Relaxed crystal structures

Ba2Ni2Rh (R-3m), relaxed in r2SCAN:
{"group": "R-3m", "cell": {"a": 4.26, "c": 28.048}, "sites": [["Ba", "6c", 0, 0, 0.4212], ["Ni", "6c", 0, 0, 0.3227], ["Rh", "3a", 0, 0, 0]]}

HfNbNi6 (P-6m2), relaxed in r2SCAN:
{"group": "P-6m2", "cell": {"a": 5.159, "c": 4.269}, "sites": [["Hf", "1a", 0, 0, 0], ["Nb", "1d", "1/3", "2/3", 0.5], ["Ni", "3j", 0.5049, 0.4951, 0], ["Ni", "3k", 0.8246, 0.1754, 0.5]]}

CaNi4Sb2 (I4/mcm), relaxed in r2SCAN:
{"group": "I4/mcm", "cell": {"a": 7.702, "c": 7.637}, "sites": [["Ca", "4a", 0, 0, 0.25], ["Ni", "16l", 0.1409, 0.6409, 0.1641], ["Sb", "8h", 0.3426, 0.8426, 0]]}

Dy3Ni3Cu (Cmcm), relaxed in r2SCAN:
{"group": "Cmcm", "cell": {"a": 4.07, "b": 9.655, "c": 12.869}, "sites": [["Dy", "4c", 0, 0.0118, 0.25], ["Dy", "8f", 0, 0.294, 0.1027], ["Ni", "4c", 0, 0.7168, 0.25], ["Ni", "8f", 0, 0.4194, 0.5891], ["Cu", "4a", 0, 0, 0]]}

NiRhSb6 (C2/m), relaxed in r2SCAN:
{"group": "C2/m", "cell": {"a": 13.078, "b": 9.27, "c": 9.247, "beta": 134.99}, "sites": [["Ni", "4e", 0.25, 0.25, 0], ["Rh", "4f", 0.25, 0.25, 0.5], ["Sb", "4i", 0.1532, 0, 0.3119], ["Sb", "4i", 0.1588, 0, 0.9954], ["Sb", "8j", 0.0036, 0.3386, 0.6602], ["Sb", "8j", 0.1615, 0.3438, 0.158]]}

HfNbNi6 (Pmm2), relaxed in r2SCAN:
{"group": "Pmm2", "cell": {"a": 5.141, "b": 4.18, "c": 4.597}, "sites": [["Hf", "1a", 0, 0, 0.667], ["Nb", "1d", 0.5, 0.5, 0.3695], ["Ni", "1c", 0.5, 0, 0.704], ["Ni", "1b", 0, 0.5, 0.3108], ["Ni", "2e", 0.252, 0, 0.1754], ["Ni", "2f", 0.2601, 0.5, 0.8621]]}

Ba2Ni2Rh (P-3m1), relaxed in r2SCAN:
{"group": "P-3m1", "cell": {"a": 4.265, "c": 9.368}, "sites": [["Rh", "1a", 0, 0, 0], ["Ni", "2d", "1/3", "2/3", 0.9678], ["Ba", "2d", "1/3", "2/3", 0.2629]]}
